Relaxed surfaces of ScRh2Ga9 (I4/m)

Miller indices refer to the conventional cell with roughly a = 6.5 Å, c = 9.9 Å. A slab's termination, or an adsorbate's site, needn't be the most stable one. Unless it was free, the lattice is the bulk crystal's, which may come from another functional.

A (110) slab (27 Ga, 6 Rh and 3 Sc atoms), relaxed in r2SCAN:
36
Lattice="6.7612 0 0 -0.6131 6.7333 0 0 0 28.5815" pbc="T T F"
Ga 2.61 0.754 8.342
Ga 0.515 2.667 8.342
Ga 2.965 3.247 9.248
Sc 0.084 0.092 9.531
Ga 5.543 4.154 9.454
Ga 3.634 5.897 9.454
Rh 4.791 1.744 9.746
Rh 1.302 4.93 9.746
Ga 2.542 0.732 10.982
Ga 0.498 2.598 10.982
Ga 5.191 0.338 11.969
Ga 4.697 3.079 12.005
Ga 2.641 4.957 12.005
Ga -0.134 5.2 11.969
Ga 2.602 0.713 13.51
Ga 0.475 2.656 13.51
Ga 0 0 14.291
Rh 4.99 1.617 14.291
Sc 3.074 3.367 14.291
Rh 1.158 5.116 14.291
Ga 5.673 4.077 15.071
Ga 3.546 6.02 15.071
Ga 6.282 1.534 16.612
Ga 3.507 1.776 16.577
Ga 1.451 3.654 16.577
Ga 0.958 6.395 16.612
Ga 5.65 4.136 17.6
Ga 3.606 6.002 17.6
Rh 4.846 1.804 18.835
Rh 1.357 4.989 18.835
Ga 2.514 0.837 19.127
Ga 0.605 2.58 19.127
Sc 6.064 6.641 19.051
Ga 3.183 3.486 19.333
Ga 5.634 4.066 20.24
Ga 3.538 5.979 20.24

A (110) slab (27 Ga, 6 Rh and 3 Sc atoms), relaxed in r2SCAN with the first 12 atoms held:
36
Lattice="6.7612 0 0 -0.6131 6.7333 0 0 0 27.2055" pbc="T T F"
Ga 3.543 1.712 12.014
Ga 6.292 1.655 12.009
Ga 1.383 3.684 12.014
Ga 1.077 6.416 12.009
Ga 5.689 4.062 13.385
Ga 3.53 6.034 13.385
Sc 0 0 14.291
Rh 4.849 1.746 14.291
Ga 3.074 3.367 14.291
Rh 1.299 4.987 14.291
Ga 2.618 0.699 15.197
Ga 0.459 2.671 15.197
Ga 5.288 0.312 7.539
Ga -0.169 5.295 7.539
Ga 4.931 3.333 7.678
Ga 2.872 5.213 7.678
Ga 2.559 0.708 8.919
Ga 0.473 2.612 8.919
Rh 4.981 1.619 9.724
Sc 3.021 3.308 9.73
Rh 1.16 5.107 9.724
Ga 6.086 6.666 10.004
Ga 5.637 4.047 10.644
Ga 3.519 5.981 10.644
Ga 5.117 0.292 16.533
Ga -0.174 5.123 16.533
Ga 4.687 3.092 16.58
Ga 2.655 4.948 16.58
Ga 2.581 0.817 17.869
Ga 0.58 2.645 17.869
Rh 5.045 1.659 18.668
Rh 1.195 5.174 18.668
Sc 3.055 3.346 19.092
Ga 0.144 0.157 19.224
Ga 5.727 4.162 19.243
Ga 3.625 6.081 19.243

A (001) slab (54 Ga, 12 Rh and 6 Sc atoms), relaxed in r2SCAN with the first 28 atoms held:
72
Lattice="6.4473 0 0 0 12.8947 0 0 0 29.8789" pbc="T T F"
Ga 0 0 12.443
Sc 3.224 3.224 12.443
Ga 0 6.447 12.443
Sc 3.224 9.671 12.443
Ga 2.251 0.97 13.905
Ga 5.478 2.251 13.905
Ga 0.97 4.197 13.905
Ga 4.197 5.478 13.905
Ga 2.251 7.417 13.905
Ga 5.478 8.698 13.905
Ga 0.97 10.644 13.905
Ga 4.197 11.925 13.905
Rh 0 0 14.846
Rh 0 6.447 14.846
Rh 3.224 3.224 15.033
Rh 3.224 9.671 15.033
Ga 4.193 0.973 15.974
Ga 0.973 2.254 15.974
Ga 5.474 4.193 15.974
Ga 2.254 5.474 15.974
Ga 4.193 7.42 15.974
Ga 0.973 8.701 15.974
Ga 5.474 10.641 15.974
Ga 2.254 11.922 15.974
Sc 0 0 17.436
Ga 3.224 3.224 17.436
Sc 0 6.447 17.436
Ga 3.224 9.671 17.436
Sc 0.162 12.741 7.542
Ga 2.632 1.098 7.755
Ga 4.848 1.651 8.657
Ga 0.9 2.42 9.029
Ga 5.434 4.298 9.134
Ga 2.227 5.498 9.13
Ga 4.22 7.361 9.126
Ga 5.448 10.561 9.071
Ga 0.96 8.669 9.162
Ga 2.266 11.728 9.153
Rh 3.202 3.218 9.842
Rh 3.233 9.609 9.903
Rh 0.009 12.893 10.023
Rh 6.446 6.426 10.061
Ga 2.326 0.953 10.964
Ga 4.212 11.996 11.029
Ga 0.924 4.146 11.1
Ga 4.145 5.498 11.127
Ga 2.286 7.38 11.107
Ga 5.476 8.704 11.089
Ga 0.887 10.632 11.148
Ga 5.475 2.197 11.159
Ga 0.917 2.275 18.748
Ga 4.102 7.396 18.732
Ga 2.238 11.857 18.723
Ga 4.141 0.919 18.768
Ga 5.506 4.151 18.763
Ga 2.24 5.465 18.804
Ga 0.984 8.784 18.849
Ga 5.544 10.627 18.913
Rh 3.217 3.198 19.819
Rh 3.23 9.665 19.853
Rh 0.003 6.378 19.976
Rh 6.422 12.886 20.041
Ga 5.446 2.273 20.746
Ga 4.182 5.432 20.716
Ga 5.49 8.503 20.714
Ga 2.201 1.081 20.751
Ga 0.985 4.128 20.773
Ga 2.214 7.342 20.8
Ga 4.118 12.099 20.844
Ga 1.641 11.342 21.243
Ga 5.86 10.767 22.093
Sc 3.392 9.518 22.334

A (114) slab (45 Ga, 10 Rh and 5 Sc atoms), relaxed in r2SCAN:
60
Lattice="9.1179 0 0 4.5589 10.3955 0 0 0 25.3534" pbc="T T F"
Ga 2.401 4.651 7.713
Ga 9.214 5.974 7.809
Ga 6.762 4.515 7.967
Ga 6.875 2.003 8.056
Rh 4.539 3.361 8.252
Sc 9.09 8.728 8.282
Rh 9.101 3.583 8.487
Ga 3.561 1.076 8.604
Ga 0.816 1.212 8.663
Ga 11.525 7.24 8.729
Ga 6.905 6.864 8.811
Ga 11.517 10.017 9.085
Ga 2.281 3.247 9.86
Sc 4.533 5.175 9.922
Ga 6.849 8.967 10.18
Ga 5.397 2.177 10.363
Ga 8.122 2.169 10.42
Ga 9.079 4.991 10.412
Rh 4.562 9.98 10.459
Rh 9.102 10.065 10.564
Ga 9.935 7.642 10.849
Ga 3.578 7.689 11.009
Ga 2.309 1.004 11.11
Ga 6.805 6.411 11.445
Ga 11.349 9.851 11.786
Ga 2.407 4.774 12.052
Ga 5.435 3.587 12.608
Rh 9.127 5.92 12.641
Ga 5.538 8.514 12.566
Ga 4.559 0.798 12.677
Sc 9.118 0.798 12.677
Rh 4.55 6.071 12.713
Ga 8.241 8.404 12.745
Ga 8.139 3.477 12.788
Ga 11.27 7.217 13.302
Ga 2.328 2.14 13.567
Ga 6.872 5.58 13.908
Ga 6.809 0.591 14.244
Ga 10.099 4.302 14.345
Ga 3.742 4.349 14.504
Rh 4.575 1.926 14.789
Rh 9.114 2.011 14.894
Ga 4.598 6.999 14.941
Ga 5.555 9.822 14.934
Ga 8.28 9.813 14.991
Ga 6.828 3.023 15.173
Sc 9.144 6.816 15.432
Ga 11.396 8.744 15.493
Ga 2.16 1.974 16.269
Ga 6.772 5.127 16.543
Ga 2.152 4.751 16.624
Ga 8.302 0.384 16.69
Ga 5.557 0.519 16.749
Rh 4.576 8.408 16.866
Sc 4.587 3.263 17.072
Rh 9.138 8.63 17.101
Ga 6.801 9.987 17.297
Ga 6.915 7.476 17.387
Ga 4.463 6.017 17.544
Ga 11.276 7.34 17.64

A (103) slab (72 Ga, 16 Rh and 8 Sc atoms), relaxed in r2SCAN:
96
Lattice="6.4473 0 0 0 21.7677 0 0 0 26.7309" pbc="T T F"
Ga 5.172 2.402 8.024
Ga 1.663 5.836 7.993
Ga 4.897 16.859 8.078
Ga 5.969 19.414 8.348
Rh 3.331 4.002 8.438
Ga 5.668 12.545 8.39
Ga 1.939 13.454 8.356
Ga 2.428 1.552 8.529
Rh 0.122 15.066 8.542
Ga 5.516 5.278 8.807
Sc 0 8.041 8.781
Sc 3.162 19.041 8.819
Ga 2.389 16.259 8.878
Ga 4.375 21.605 9.182
Ga 0.998 3.589 9.437
Ga 1.067 10.944 9.372
Rh 3.425 11.875 9.459
Ga 4.303 14.515 9.476
Rh 0.116 1.105 9.642
Ga 4.15 9.487 9.796
Ga 1.036 20.565 10.053
Ga 3.205 5.448 10.294
Ga 0.141 16.63 10.334
Ga 4.094 2.607 10.477
Ga 2.239 7.863 10.586
Ga 0.276 13.737 10.71
Ga 5.377 18.893 10.902
Rh 0.045 9.164 11.103
Ga 5.387 11.508 11.07
Ga 2.348 0.8 11.198
Ga 5.541 6.713 11.227
Ga 2.436 17.683 11.347
Rh 3.202 20.125 11.318
Ga 2.363 10.457 11.638
Sc 3.076 13.209 11.594
Ga 5.441 21.492 11.694
Sc 0.055 2.337 11.842
Ga 1.005 4.969 12.134
Ga 4.322 15.759 12.101
Rh 3.249 6.245 12.547
Ga 4.208 8.706 12.517
Rh 6.433 17.199 12.681
Ga 0.94 19.661 12.688
Ga 4.199 3.841 12.814
Ga 0.918 14.772 12.93
Ga 1.041 7.63 13.005
Ga 0.023 10.285 13.26
Ga 4.302 18.588 13.298
Ga 5.369 12.915 13.433
Ga 3.2 21.219 13.47
Ga 2.183 2.106 13.726
Ga 2.306 16.732 13.8
Ga 5.472 5.895 13.917
Ga 2.283 11.843 14.043
Rh 3.238 14.305 14.05
Ga 5.463 1.03 14.214
Rh 6.422 3.491 14.184
Ga 2.219 4.767 14.596
Ga 5.349 15.745 14.63
Sc 3.169 7.399 14.888
Ga 4.23 10.012 15.037
Sc 0.148 18.295 15.137
Ga 0.86 21.047 15.093
Rh 0.022 11.378 15.413
Ga 0.787 13.821 15.384
Ga 4.13 3.023 15.504
Ga 0.876 8.936 15.533
Rh 3.179 0.572 15.628
Ga 4.284 19.996 15.661
Ga 4.294 12.61 15.828
Ga 2.948 17.766 16.021
Ga 0.985 1.873 16.144
Ga 5.577 7.129 16.254
Ga 0.018 4.288 16.437
Ga 3.083 14.874 16.397
Ga 2.187 10.938 16.678
Ga 5.521 0.249 16.935
Rh 3.108 8.631 17.089
Ga 2.226 6.147 17.294
Ga 5.368 16.988 17.255
Rh 6.246 19.628 17.272
Ga 2.156 20.56 17.358
Ga 5.296 9.899 17.549
Ga 4.155 4.458 17.923
Sc 0.062 12.463 17.911
Ga 0.835 15.245 17.853
Sc 3.223 1.695 17.95
Ga 0.796 8.184 18.201
Rh 3.102 16.437 18.189
Rh 6.34 5.734 18.293
Ga 4.003 18.958 18.341
Ga 3.702 12.09 18.383
Ga 1.284 18.049 18.375
Ga 1.561 3.9 18.738
Ga 4.499 7.334 18.707
Ga 4.774 14.644 18.653
